Relaxed structures from a DFT study of La on Hf's site in a stack of amorphous HfO2 between Ti3AlC(001) electrodes

They can include metastable forms and reference structures, such as a clean host or a free molecule. Learned potentials proposed many of the starting structures, and made any amorphous part.

A periodic cell (Al24C16Hf63O126Ti56), relaxed in HSE06:
285
Lattice="11.7866 0 0 0 11.7866 0 0.6227 -0.4848 26.7096" pbc="T T T"
Ti 1.171 1.985 -0.002
Ti 7.365 2.292 0.002
Al 1.465 5.075 0.022
Ti 1.805 8.126 0.025
Al 7.437 11.062 0.036
Al 4.388 2.135 0.09
Al 10.206 2.427 0.067
Al 1.635 10.835 0.09
Al 4.526 7.973 0.216
Al 7.402 5.123 0.259
Ti 0.054 6.641 1.821
Ti 8.94 9.576 1.769
Ti 5.932 0.692 1.927
Ti 8.937 0.801 1.944
Ti 2.968 3.662 1.862
Ti 11.83 3.677 1.95
C 1.527 2.179 2.016
C 4.482 5.108 2.044
C 10.359 5.168 1.975
Ti 8.983 6.699 1.95
C 7.464 8.088 1.973
Ti 0.089 9.564 1.991
Ti 5.989 9.558 2.008
C 4.467 10.989 2.005
C 10.379 11.041 2.003
Ti 2.989 0.674 2.078
C 7.403 2.197 2.064
Ti 8.876 3.701 2.134
Ti 2.969 6.534 2.053
C 1.54 8.057 2.088
Ti 0.079 0.696 2.234
Ti 5.921 3.62 2.15
Ti 5.988 6.596 2.221
Ti 3.048 9.489 2.23
Ti 7.551 8.252 4.042
Ti 7.379 2.039 4.116
Al 4.479 2.158 4.102
Al 10.356 2.224 4.095
Ti 1.611 2.323 4.076
Ti 4.331 5.014 4.108
Al 1.511 5.105 4.097
Al 7.476 5.113 4.093
Ti 10.526 5.24 4.074
Ti 1.423 7.908 4.12
Al 4.508 8.053 4.091
Al 10.395 8.105 4.054
Al 1.523 11.011 4.106
Al 7.441 11.045 4.079
Ti 10.236 10.972 4.086
Ti 4.64 11.095 4.093
Ti 5.978 6.588 5.938
Ti 11.791 0.789 6.033
Ti 8.934 6.644 6.043
Ti 3.052 9.518 5.988
Ti 3.014 0.716 6.115
C 1.532 2.191 6.097
Ti 5.949 3.629 6.139
Ti 8.958 3.629 6.13
C 10.389 5.17 6.143
C 7.424 8.09 6.095
Ti 11.831 9.557 6.118
C 10.374 11.062 6.145
C 7.423 2.184 6.163
C 4.494 5.114 6.185
Ti 2.988 6.545 6.158
C 1.553 8.092 6.175
Ti 5.994 9.591 6.21
C 4.471 11.006 6.173
Ti 5.942 0.704 6.321
Ti 8.879 0.72 6.336
Ti 3.077 3.581 6.34
Ti 11.875 3.699 6.306
Ti 8.863 9.614 6.296
Ti 11.886 6.609 6.39
Al 7.464 5.193 7.911
Al 4.58 7.915 7.931
Al 1.504 11.075 7.917
Al 10.302 8.098 8.023
Ti 1.505 2.077 8.137
Al 1.696 5.128 8.058
Al 4.419 2.005 8.172
Al 10.385 2.257 8.227
Ti 7.405 2.397 8.208
Ti 10.187 5.22 8.211
Ti 7.418 7.891 8.161
Ti 1.831 8.47 8.169
Al 7.342 11.079 8.205
Ti 4.858 5.033 8.269
Ti 4.221 10.892 8.269
Ti 10.413 10.972 8.251
O 4.096 1.136 9.892
O 1.675 5.328 9.868
Hf 11.958 6.953 9.914
O 6.76 11.151 9.935
O 1.268 2.254 10.065
O 10.522 2.673 10.106
O 10.68 5.334 10.149
O 4.223 10.111 10.123
O 7.266 2.368 10.197
Hf 3.44 6.559 10.192
O 7.435 8.087 10.2
O 10.211 10.844 10.221
O 1.915 8.081 10.527
O 4.799 4.96 10.587
Hf 9.35 8.984 10.718
Hf 0.352 3.993 10.829
Hf 6.608 6.114 10.782
O 1.403 -0.175 10.85
Hf 11.318 0.722 10.862
Hf 5.921 0.954 10.95
Hf 5.957 9.502 11.017
O 5.048 7.515 11.122
Hf 2.51 9.979 11.163
Hf 2.702 1.591 11.425
O 8.353 5.103 11.415
O 10.926 7.957 11.377
Hf 8.54 2.986 11.596
O 0.477 5.984 11.886
O 9.693 1.416 11.957
O 2.205 3.599 12.047
O 8.155 10.083 12.022
O 4.558 2.396 12.072
O 5.47 11.171 12.165
Hf 10.113 6.053 12.382
O 7.248 1.163 12.525
O 8.743 7.59 12.453
O 0.871 1.576 12.582
O 11.085 3.974 12.632
O 3.131 6.311 12.577
O 3.009 -0.091 12.689
Hf 4.139 4.266 12.706
O 3.731 9.183 12.704
O 11.058 11.376 12.675
O 1.179 9.55 12.805
O 5.787 5.645 12.944
O 6.218 8.673 12.869
Hf 9.052 -0.157 13.012
Hf 1.154 7.538 12.966
O 7.56 3.478 13.267
Hf 4.661 7.495 13.438
Hf 1.088 11.5 13.589
Hf 0.839 3.199 13.929
O 11.203 7.035 13.949
Hf 7.907 8.718 13.877
Hf 4.593 10.786 13.96
O 9.142 5.534 14.288
O 9.547 9.952 14.25
Hf 6.754 1.882 14.441
O 2.867 3.933 14.452
Hf 7.057 5.022 14.55
O 6.808 10.568 14.54
O 8.67 1.004 14.602
O 5.368 3.525 14.602
O 4.848 0.958 14.706
O 11.281 2.178 14.831
O 2.048 7.565 14.769
O 6.888 7.209 14.884
O 2.055 1.417 15.045
O 4.654 8.917 15.127
O 2.743 10.673 15.173
O 0.68 4.945 15.284
O 4.334 6.458 15.294
O 12.009 11.065 15.365
Hf 10.646 5.899 15.624
Hf 3.734 2.481 15.733
O 7.9 3.208 15.735
Hf 2.558 5.65 15.851
Hf 9.784 1.955 16.015
Hf 10.583 9.791 15.953
Hf 2.834 8.858 16.115
O 8.598 8.965 16.337
O 6.772 0.904 16.43
Hf 7.546 10.818 16.39
O 9.551 -0.286 16.532
O 10.197 3.987 16.527
O 6.654 5.282 16.581
O 11.12 7.834 16.619
Hf 5.801 7.464 16.655
Hf 1.668 0.069 16.787
O 3.465 4.282 16.95
O 9.197 6.258 17.031
O 6.16 9.638 17.216
O 2.026 7.062 17.334
O 1.388 9.784 17.284
O 11.508 1.007 17.396
O 2.235 2.036 17.445
Hf 8.386 4.424 17.381
O 4.89 2.348 17.582
O 3.647 -0.221 17.678
O 3.983 8.655 17.838
O 4.745 6.322 17.941
O 8.943 1.921 17.979
Hf 9.106 7.98 18.12
O 10.438 9.752 18.135
Hf 6.869 1.486 18.32
O 7.126 7.379 18.274
Hf 4.979 4.36 18.412
Hf 0.476 8.336 18.398
O 7.843 11.423 18.455
Hf 9.878 0.011 18.582
Hf 0.558 2.372 18.741
O 6.963 3.524 18.669
Hf 4.949 10.305 18.705
Hf 3.513 1.426 19.054
O 11.767 4.233 19.097
O 1.644 0.29 19.166
Hf 3.334 7.084 19.243
O 8.926 4.936 19.295
O 10.724 7.218 19.363
O 5.435 0.481 19.483
O 10.839 1.515 19.832
O 3.523 5.157 19.79
O 1.491 7.423 19.879
O 2.041 2.718 20.021
O 8.504 8.524 20.003
O 4.788 2.954 20.105
O 6.066 5.32 20.128
O 0.473 9.663 20.073
Hf 10.655 5.304 20.23
O 6.212 9.56 20.185
Hf 6.741 7.354 20.292
O 3.586 9.97 20.27
O 9.322 11.402 20.636
O 7.637 1.913 20.741
Hf 7.633 4.067 20.662
O 4.692 7.599 20.665
Hf 1.86 10.96 20.943
O 3.454 0.859 21.13
Hf 9.6 1.512 21.342
O 9.655 3.658 21.439
O 8.053 6.08 21.436
Hf 8.036 9.97 21.381
Hf 11.633 8.315 21.504
Hf 5.364 1.496 21.585
Hf 4.515 4.763 21.562
O 0.845 0.714 21.841
O 11.319 6.196 21.896
Hf 4.834 9.432 21.906
Hf 1.921 2.42 21.997
O 6.176 11.274 22.09
O 6.261 3.47 22.219
O 6.864 8.359 22.257
O 9.835 8.86 22.283
O 3.727 3.123 22.524
O 0.578 3.806 22.637
O 1.355 7.68 22.598
O 0.672 10.073 22.607
O 3.049 5.623 22.652
O 5.657 6.009 22.848
O 3.229 10.533 22.765
O 10.499 1.632 23.094
Hf 7.505 6.571 23.314
O 8.356 10.668 23.298
Hf 1.108 5.797 23.441
O 4.041 8.236 23.355
Hf 10.404 3.767 23.581
O 5.155 1.316 23.662
O 8.395 4.595 23.679
Hf 12.095 0.181 23.794
O 2.187 1.503 23.906
Hf 2.12 9.001 23.915
Hf 6.888 -0.107 24.202
Hf 6.819 3.485 24.295
Hf 4.153 6.416 24.308
Hf 9.673 9.231 24.311
Hf 3.664 -0.033 24.612
O 7.71 1.738 24.63
O 11.279 5.262 24.604
O 5.305 10.534 24.644
O 4.975 4.423 24.675
O 8.383 7.683 24.703
O 10.719 10.874 24.713
Hf 3.516 2.993 24.767
O 2.206 7.087 24.826
O 11.312 8.172 24.776
O 2.224 4.544 24.886
O 1.758 10.868 24.886
O 10.33 3.054 25.392
O 11.96 0.996 25.692
Al 11.195 7.72 26.546
Ti 10.915 4.646 26.569
Ti 7.879 7.461 26.61
Ti 5.127 10.246 26.641
Ti 5.392 4.721 26.697
Ti 11.118 10.976 26.678
